Relaxed crystal structures

Pb2FeWO6 (Fm-3m), relaxed in r2SCAN:
{"group": "Fm-3m", "cell": {"a": 7.972}, "sites": [["Pb", "8c", 0.25, 0.25, 0.25], ["Fe", "4a", 0, 0, 0], ["W", "4b", 0.5, 0.5, 0.5], ["O", "24e", 0.2572, 0, 0]]}

Mn2FeWO6 (R3), relaxed in r2SCAN:
{"group": "R3", "cell": {"a": 5.231, "c": 14.059}, "sites": [["Mn", "3a", 0, 0, 0.365], ["Mn", "3a", 0, 0, 0.6483], ["Fe", "3a", 0, 0, 0.8642], ["W", "3a", 0, 0, 0.1559], ["O", "9b", 0.2896, -0.0029, 0.2507], ["O", "9b", 0.6609, 0.9654, 0.7583]]}

WMoCr2Rh6 (Amm2), relaxed in r2SCAN:
{"group": "Amm2", "cell": {"a": 4.337, "b": 2.744, "c": 23.358}, "sites": [["Rh", "2a", 0, 0, 0], ["Rh", "2a", 0, 0, 0.1927], ["W", "2a", 0, 0, 0.3949], ["Cr", "2a", 0, 0, 0.5964], ["Rh", "2a", 0, 0, 0.7954], ["Cr", "2b", 0.5, 0, 0.5265], ["Mo", "2b", 0.5, 0, 0.7277], ["Rh", "2b", 0.5, 0, 0.9299], ["Rh", "2b", 0.5, 0, 0.1226], ["Rh", "2b", 0.5, 0, 0.3274]]}

WMo2Rh6Zn (Amm2), relaxed in r2SCAN:
{"group": "Amm2", "cell": {"a": 4.376, "b": 2.76, "c": 23.489}, "sites": [["Rh", "2a", 0, 0, 0], ["Rh", "2a", 0, 0, 0.1973], ["W", "2a", 0, 0, 0.3977], ["Zn", "2a", 0, 0, 0.6022], ["Rh", "2a", 0, 0, 0.7984], ["Mo", "2b", 0.5, 0, 0.5301], ["Mo", "2b", 0.5, 0, 0.7323], ["Rh", "2b", 0.5, 0, 0.9316], ["Rh", "2b", 0.5, 0, 0.1256], ["Rh", "2b", 0.5, 0, 0.3294]]}

WRh6Pt2Zn (P2/m), relaxed in r2SCAN:
{"group": "P2/m", "cell": {"a": 6.06, "b": 3.858, "c": 6.083, "beta": 90.36}, "sites": [["W", "1a", 0, 0, 0], ["Zn", "1h", 0.5, 0.5, 0.5], ["Pt", "2m", 0.2045, 0, 0.3941], ["Rh", "2m", 0.3892, 0, 0.8095], ["Rh", "2n", 0.7032, 0.5, 0.9061], ["Rh", "2n", 0.9046, 0.5, 0.2926]]}

WMo2Rh6Zn (P21/m), relaxed in PBE:
{"group": "P2_1/m", "cell": {"a": 5.506, "b": 4.397, "c": 13.804, "beta": 120.16}, "sites": [["W", "2e", 0.6671, 0.25, 0.6287], ["Zn", "2e", 0.6816, 0.25, 0.8359], ["Mo", "2e", 0.6775, 0.25, 0.0373], ["Mo", "2e", 0.6626, 0.25, 0.2255], ["Rh", "2e", 0.6709, 0.25, 0.4374], ["Rh", "2e", 0.1768, 0.25, 0.6357], ["Rh", "2e", 0.1654, 0.25, 0.8323], ["Rh", "2e", 0.1805, 0.25, 0.0375], ["Rh", "2e", 0.1895, 0.25, 0.2375], ["Rh", "2e", 0.1616, 0.25, 0.4324]]}

WRh6Pt2Zn (P4/mmm), relaxed in r2SCAN:
{"group": "P4/mmm", "cell": {"a": 3.858, "c": 19.069}, "sites": [["Pt", "2f", 0, 0.5, 0], ["Zn", "2g", 0, 0, 0.1039], ["Pt", "2h", 0.5, 0.5, 0.1022], ["Rh", "4i", 0, 0.5, 0.2064], ["W", "2h", 0.5, 0.5, 0.3018], ["Rh", "2g", 0, 0, 0.3011], ["Rh", "4i", 0, 0.5, 0.3991], ["Rh", "1b", 0, 0, 0.5], ["Rh", "1d", 0.5, 0.5, 0.5]]}

WRh6Pt2Zn (C2/m), relaxed in r2SCAN:
{"group": "C2/m", "cell": {"a": 8.547, "b": 3.86, "c": 8.602, "beta": 89.72}, "sites": [["Zn", "2a", 0, 0, 0], ["W", "2d", 0, 0.5, 0.5], ["Pt", "4i", 0.3005, 0, 0.1002], ["Rh", "4i", 0.9047, 0, 0.3044], ["Rh", "4i", 0.8, 0, 0.5954], ["Rh", "4i", 0.3972, 0, 0.79]]}

WMoCr2Rh6 (P21/m), relaxed in r2SCAN:
{"group": "P2_1/m", "cell": {"a": 5.437, "b": 4.34, "c": 13.652, "beta": 120.26}, "sites": [["W", "2e", 0.6701, 0.25, 0.6335], ["Cr", "2e", 0.6854, 0.25, 0.8395], ["Cr", "2e", 0.6758, 0.25, 0.0314], ["Mo", "2e", 0.6612, 0.25, 0.2305], ["Rh", "2e", 0.6684, 0.25, 0.4336], ["Rh", "2e", 0.1755, 0.25, 0.6362], ["Rh", "2e", 0.1761, 0.25, 0.8357], ["Rh", "2e", 0.1773, 0.25, 0.0356], ["Rh", "2e", 0.1743, 0.25, 0.2342], ["Rh", "2e", 0.1647, 0.25, 0.4331]]}

WMo2Rh6Zn (P21/m), no spin, relaxed in r2SCAN:
{"group": "P2_1/m", "cell": {"a": 5.466, "b": 4.367, "c": 13.705, "beta": 120.15}, "sites": [["W", "2e", 0.6671, 0.25, 0.6287], ["Zn", "2e", 0.6824, 0.25, 0.836], ["Mo", "2e", 0.6782, 0.25, 0.0374], ["Mo", "2e", 0.6624, 0.25, 0.2251], ["Rh", "2e", 0.6715, 0.25, 0.4377], ["Rh", "2e", 0.1776, 0.25, 0.6358], ["Rh", "2e", 0.1641, 0.25, 0.832], ["Rh", "2e", 0.1797, 0.25, 0.0375], ["Rh", "2e", 0.1909, 0.25, 0.2376], ["Rh", "2e", 0.1612, 0.25, 0.4322]]}

WCr2RuRh6 (Amm2), relaxed in r2SCAN:
{"group": "Amm2", "cell": {"a": 4.308, "b": 2.727, "c": 23.398}, "sites": [["Rh", "2a", 0, 0, 0.002], ["Rh", "2a", 0, 0, 0.1994], ["W", "2a", 0, 0, 0.3987], ["Rh", "2a", 0, 0, 0.6005], ["Rh", "2a", 0, 0, 0.7981], ["Cr", "2b", 0.5, 0, 0.5338], ["Cr", "2b", 0.5, 0, 0.733], ["Rh", "2b", 0.5, 0, 0.9333], ["Ru", "2b", 0.5, 0, 0.132], ["Rh", "2b", 0.5, 0, 0.3306]]}

WMoCr2Rh6 (Amm2), no spin, relaxed in r2SCAN:
{"group": "Amm2", "cell": {"a": 4.304, "b": 2.705, "c": 23.321}, "sites": [["Rh", "2a", 0, 0, 0], ["Rh", "2a", 0, 0, 0.1887], ["W", "2a", 0, 0, 0.3936], ["Cr", "2a", 0, 0, 0.5931], ["Rh", "2a", 0, 0, 0.793], ["Cr", "2b", 0.5, 0, 0.5266], ["Mo", "2b", 0.5, 0, 0.7258], ["Rh", "2b", 0.5, 0, 0.9307], ["Rh", "2b", 0.5, 0, 0.1195], ["Rh", "2b", 0.5, 0, 0.3265]]}
